Relaxed structures from a DFT study of these cases:
- Ta in place of one Si atom in the top plane of the Si-terminated NbSi2(10-12) surface
- Ta in place of one Si atom 0.4 Å below the Si-terminated NbSi2(10-12) surface
- Ta in place of one Si atom 1.9 Å below the Si-terminated NbSi2(10-12) surface
- Ta in place of one Si atom 4.1 Å below the Si-terminated NbSi2(10-12) surface

They can include metastable forms, forms that only their symmetry keeps from distorting, and reference structures, such as a clean host or a free molecule. Many lattices were held, and may come from another functional. Learned potentials proposed many of the starting structures, and made any amorphous part.

A slab (24 Nb, 51 Si and 1 Ta atoms), relaxed in rev-vdW-DF2 with the first 24 atoms held:
76
Lattice="9.6135 0 0 0 10.6258 0 0 0 23.9" pbc="T T F"
Si 1.15 6.619 5.537
Si 5.957 6.619 5.537
Si 3.553 10.208 5.5
Si 8.36 10.208 5.5
Si 2.403 2.51 5.987
Si 7.21 2.51 5.987
Si 3.657 5.579 6.362
Si 8.464 5.579 6.362
Nb 1.202 9.098 6.381
Nb 6.008 9.098 6.381
Nb 0 1.47 6.812
Nb 4.807 1.47 6.812
Nb 1.202 4.468 7.243
Nb 6.008 4.468 7.243
Si 3.657 7.987 7.262
Si 8.464 7.987 7.262
Si 2.403 0.43 7.637
Si 7.21 0.43 7.637
Si 3.553 3.358 8.124
Si 8.36 3.358 8.124
Si 1.15 6.947 8.087
Si 5.957 6.947 8.087
Si 0 9.874 8.573
Si 4.807 9.874 8.573
Si 1.255 2.302 8.928
Si 6.063 2.299 8.921
Nb 3.591 5.833 8.979
Nb 8.4 5.832 8.977
Nb 2.39 8.824 9.418
Nb 7.2 8.822 9.415
Nb 3.6 1.197 9.846
Nb 8.406 1.196 9.831
Si 1.24 4.716 9.826
Si 6.054 4.71 9.825
Si 4.796 7.802 10.217
Si 9.6 7.801 10.219
Si 1.134 0.087 10.736
Si 5.942 0.081 10.73
Si 3.558 3.694 10.681
Si 8.369 3.691 10.692
Si 2.376 6.627 11.153
Si 7.19 6.622 11.155
Nb 6.029 2.569 11.531
Nb 1.207 2.579 11.55
Si 3.648 9.69 11.575
Si 8.451 9.681 11.573
Nb 0 5.61 11.977
Nb 4.804 5.622 11.958
Si 8.476 1.451 12.422
Nb 1.168 8.561 12.422
Nb 5.976 8.568 12.425
Si 3.662 1.474 12.454
Si 2.379 4.549 12.777
Si 7.186 4.586 12.78
Si 8.311 7.445 13.29
Si 3.55 7.48 13.263
Si 1.194 0.393 13.362
Si 5.983 0.394 13.39
Si 4.799 3.419 13.63
Si 0.012 3.344 13.786
Nb 3.594 9.946 14.169
Nb 8.389 9.917 14.155
Si 1.149 6.468 14.336
Si 5.972 6.341 14.402
Nb 2.412 2.377 14.526
Nb 7.203 2.39 14.463
Nb 3.575 5.29 14.917
Nb 8.36 5.266 14.952
Si 6.009 8.862 15.035
Si 1.204 8.937 15.055
Si 0.052 1.345 15.307
Si 4.83 1.376 15.424
Si 1.136 4.381 15.725
Si 3.743 7.735 15.672
Si 8.693 7.707 15.687
Ta 5.661 3.837 15.966

A slab (24 Nb, 51 Si and 1 Ta atoms), relaxed in rev-vdW-DF2 with the first 24 atoms held:
76
Lattice="9.6135 0 0 0 10.6258 0 0 0 23.9" pbc="T T F"
Si 1.15 6.619 5.537
Si 5.957 6.619 5.537
Si 3.553 10.208 5.5
Si 8.36 10.208 5.5
Si 2.403 2.51 5.987
Si 7.21 2.51 5.987
Si 3.657 5.579 6.362
Si 8.464 5.579 6.362
Nb 1.202 9.098 6.381
Nb 6.008 9.098 6.381
Nb 0 1.47 6.812
Nb 4.807 1.47 6.812
Nb 1.202 4.468 7.243
Nb 6.008 4.468 7.243
Si 3.657 7.987 7.262
Si 8.464 7.987 7.262
Si 2.403 0.43 7.637
Si 7.21 0.43 7.637
Si 3.553 3.358 8.124
Si 8.36 3.358 8.124
Si 1.15 6.947 8.087
Si 5.957 6.947 8.087
Si 0 9.874 8.573
Si 4.807 9.874 8.573
Si 1.254 2.306 8.919
Si 6.061 2.307 8.928
Nb 3.595 5.839 8.981
Nb 8.402 5.841 8.978
Nb 2.392 8.822 9.412
Nb 7.201 8.819 9.417
Nb 3.6 1.195 9.828
Nb 8.413 1.197 9.83
Si 1.249 4.722 9.82
Si 6.046 4.727 9.825
Si 4.792 7.806 10.227
Si 0.01 7.807 10.264
Si 1.138 0.068 10.728
Si 5.936 0.086 10.722
Si 3.57 3.691 10.681
Si 8.352 3.69 10.674
Si 7.185 6.626 11.15
Si 2.366 6.647 11.172
Nb 1.207 2.577 11.517
Nb 6.008 2.588 11.543
Si 3.64 9.678 11.571
Si 8.45 9.684 11.57
Nb 4.803 5.608 11.985
Nb 9.608 5.585 11.959
Si 3.686 1.45 12.406
Si 8.464 1.467 12.421
Nb 5.985 8.564 12.42
Nb 1.15 8.584 12.556
Si 2.413 4.541 12.771
Si 7.2 4.561 12.795
Si 5.973 0.397 13.327
Si 1.097 0.482 13.294
Si 8.299 7.449 13.298
Si 3.498 7.467 13.322
Si 9.599 3.361 13.666
Si 4.828 3.324 13.801
Nb 8.372 9.994 14.137
Si 1.244 6.317 14.222
Nb 3.575 9.958 14.153
Si 6.015 6.486 14.31
Nb 2.438 2.316 14.465
Nb 7.23 2.352 14.49
Nb 3.617 5.268 14.941
Nb 8.446 5.256 14.954
Si 6.045 9.024 15.077
Si 4.912 1.31 15.327
Si 1.179 9.725 15.343
Si 9.295 7.793 15.48
Ta 0.081 1.651 15.6
Si 6.005 4.417 15.707
Si 4.023 7.721 15.681
Si 1.204 4.269 15.756

A slab (24 Nb, 51 Si and 1 Ta atoms), relaxed in rev-vdW-DF2 with the first 24 atoms held, with forces of up to 0.14 eV/Å left:
76
Lattice="9.6135 0 0 0 10.6258 0 0 0 23.9" pbc="T T F"
Si 1.15 6.619 5.537
Si 5.957 6.619 5.537
Si 3.553 10.208 5.5
Si 8.36 10.208 5.5
Si 2.403 2.51 5.987
Si 7.21 2.51 5.987
Si 3.657 5.579 6.362
Si 8.464 5.579 6.362
Nb 1.202 9.098 6.381
Nb 6.008 9.098 6.381
Nb 0 1.47 6.812
Nb 4.807 1.47 6.812
Nb 1.202 4.468 7.243
Nb 6.008 4.468 7.243
Si 3.657 7.987 7.262
Si 8.464 7.987 7.262
Si 2.403 0.43 7.637
Si 7.21 0.43 7.637
Si 3.553 3.358 8.124
Si 8.36 3.358 8.124
Si 1.15 6.947 8.087
Si 5.957 6.947 8.087
Si 0 9.874 8.573
Si 4.807 9.874 8.573
Si 1.257 2.307 8.937
Si 6.059 2.299 8.899
Nb 3.594 5.828 8.982
Nb 8.405 5.833 8.982
Nb 2.388 8.828 9.415
Nb 7.198 8.825 9.416
Nb 3.601 1.196 9.823
Nb 8.402 1.203 9.839
Si 1.246 4.72 9.834
Si 6.063 4.71 9.826
Si 4.793 7.806 10.22
Si 9.599 7.808 10.219
Si 1.127 0.102 10.722
Si 5.931 0.071 10.73
Si 3.58 3.673 10.745
Si 8.372 3.698 10.696
Si 2.373 6.626 11.157
Si 7.203 6.633 11.16
Nb 6.056 2.539 11.484
Nb 1.19 2.598 11.56
Si 3.647 9.695 11.571
Si 8.455 9.702 11.561
Nb 4.804 5.68 11.945
Nb 0.005 5.608 11.99
Si 3.637 1.471 12.416
Nb 1.17 8.572 12.41
Nb 5.98 8.578 12.436
Si 8.457 1.498 12.467
Si 7.183 4.565 12.796
Si 2.398 4.574 12.863
Si 1.179 0.391 13.338
Si 3.496 7.468 13.321
Si 8.329 7.473 13.291
Si 5.984 0.441 13.365
Ta 4.811 3.502 13.719
Si 9.604 3.375 13.792
Nb 3.573 9.944 14.147
Nb 8.379 9.937 14.14
Si 1.174 6.489 14.327
Si 5.972 6.455 14.31
Nb 2.399 2.336 14.529
Nb 7.226 2.398 14.606
Nb 8.4 5.334 14.967
Si 1.216 8.991 15.045
Nb 3.568 5.391 15.105
Si 6.044 9.056 15.058
Si 0.006 1.345 15.299
Si 4.824 1.351 15.329
Si 1.128 4.399 15.721
Si 4.009 7.83 15.7
Si 8.784 7.764 15.688
Si 6.029 4.513 15.859

A slab (24 Nb, 51 Si and 1 Ta atoms), relaxed in rev-vdW-DF2 with the first 24 atoms held:
76
Lattice="9.6135 0 0 0 10.6258 0 0 0 23.9" pbc="T T F"
Si 1.15 6.619 5.537
Si 5.957 6.619 5.537
Si 3.553 10.208 5.5
Si 8.36 10.208 5.5
Si 2.403 2.51 5.987
Si 7.21 2.51 5.987
Si 3.657 5.579 6.362
Si 8.464 5.579 6.362
Nb 1.202 9.098 6.381
Nb 6.008 9.098 6.381
Nb 0 1.47 6.812
Nb 4.807 1.47 6.812
Nb 1.202 4.468 7.243
Nb 6.008 4.468 7.243
Si 3.657 7.987 7.262
Si 8.464 7.987 7.262
Si 2.403 0.43 7.637
Si 7.21 0.43 7.637
Si 3.553 3.358 8.124
Si 8.36 3.358 8.124
Si 1.15 6.947 8.087
Si 5.957 6.947 8.087
Si 0 9.874 8.573
Si 4.807 9.874 8.573
Si 1.256 2.307 8.934
Si 6.062 2.302 8.898
Nb 3.594 5.833 8.979
Nb 8.404 5.836 8.985
Nb 2.39 8.825 9.414
Nb 7.2 8.823 9.416
Nb 3.605 1.198 9.823
Nb 8.404 1.202 9.839
Si 1.244 4.722 9.833
Si 6.065 4.714 9.822
Si 4.808 7.805 10.25
Si 9.599 7.808 10.221
Si 1.126 0.098 10.72
Si 5.935 0.063 10.717
Si 3.572 3.673 10.726
Si 8.376 3.697 10.686
Si 2.37 6.621 11.15
Si 7.192 6.645 11.172
Nb 6.044 2.549 11.478
Nb 1.19 2.596 11.558
Si 3.644 9.7 11.558
Si 8.45 9.695 11.566
Nb 4.802 5.649 11.932
Nb 0.003 5.604 11.996
Si 3.641 1.488 12.42
Nb 1.171 8.567 12.409
Si 8.473 1.495 12.464
Nb 5.963 8.578 12.518
Si 7.201 4.539 12.791
Si 2.416 4.552 12.867
Si 5.98 0.51 13.245
Si 1.171 0.397 13.328
Si 3.474 7.453 13.3
Si 8.306 7.471 13.315
Si 0.009 3.362 13.8
Ta 4.836 3.502 13.781
Nb 3.555 9.95 14.114
Nb 8.39 9.944 14.143
Si 6.02 6.356 14.239
Si 1.187 6.491 14.325
Nb 2.413 2.325 14.532
Nb 7.255 2.377 14.616
Nb 8.422 5.318 14.968
Nb 3.593 5.405 15.096
Si 1.242 9.014 15.053
Si 6.02 9.593 15.202
Si 0.03 1.336 15.322
Si 4.841 1.295 15.346
Si 4.366 7.839 15.539
Si 1.163 4.401 15.714
Si 8.852 7.762 15.682
Si 6.078 4.508 15.891

A slab (24 Nb, 51 Si and 1 Ta atoms), relaxed in rev-vdW-DF2 with the first 24 atoms held:
76
Lattice="9.6135 0 0 0 10.6258 0 0 0 23.9" pbc="T T F"
Si 1.15 6.619 5.537
Si 5.957 6.619 5.537
Si 3.553 10.208 5.5
Si 8.36 10.208 5.5
Si 2.403 2.51 5.987
Si 7.21 2.51 5.987
Si 3.657 5.579 6.362
Si 8.464 5.579 6.362
Nb 1.202 9.098 6.381
Nb 6.008 9.098 6.381
Nb 0 1.47 6.812
Nb 4.807 1.47 6.812
Nb 1.202 4.468 7.243
Nb 6.008 4.468 7.243
Si 3.657 7.987 7.262
Si 8.464 7.987 7.262
Si 2.403 0.43 7.637
Si 7.21 0.43 7.637
Si 3.553 3.358 8.124
Si 8.36 3.358 8.124
Si 1.15 6.947 8.087
Si 5.957 6.947 8.087
Si 0 9.874 8.573
Si 4.807 9.874 8.573
Si 1.254 2.309 8.936
Si 6.057 2.308 8.939
Nb 3.593 5.833 8.975
Nb 8.395 5.827 8.967
Nb 7.176 8.815 9.333
Nb 2.389 8.839 9.415
Nb 3.599 1.199 9.844
Si 1.239 4.717 9.832
Si 6.048 4.727 9.828
Nb 8.395 1.233 9.861
Si 4.787 7.808 10.217
Si 9.61 7.798 10.203
Si 1.116 0.107 10.737
Si 5.952 0.083 10.731
Si 3.557 3.702 10.703
Si 8.358 3.719 10.717
Si 2.384 6.612 11.143
Si 7.208 6.68 11.147
Nb 1.208 2.604 11.562
Nb 6.011 2.607 11.564
Si 3.634 9.709 11.566
Ta 8.318 9.629 11.698
Nb 4.81 5.621 11.981
Nb 9.611 5.63 11.986
Nb 1.192 8.546 12.429
Si 3.676 1.489 12.455
Si 8.448 1.551 12.5
Nb 5.91 8.559 12.478
Si 2.392 4.571 12.803
Si 7.186 4.583 12.816
Si 3.499 7.461 13.304
Si 1.157 0.384 13.39
Si 6.042 0.413 13.384
Si 8.316 7.499 13.362
Si 4.8 3.365 13.807
Si 9.611 3.38 13.803
Nb 3.574 9.955 14.148
Si 1.184 6.494 14.324
Si 5.975 6.501 14.338
Nb 8.394 9.989 14.379
Nb 2.4 2.378 14.505
Nb 7.192 2.418 14.561
Nb 3.589 5.324 14.955
Nb 8.409 5.342 14.952
Si 1.254 8.967 15.088
Si 5.981 9.007 15.125
Si 0.063 1.409 15.343
Si 4.855 1.352 15.315
Si 1.178 4.416 15.704
Si 5.962 4.439 15.717
Si 3.933 7.763 15.699
Si 8.778 7.751 15.755
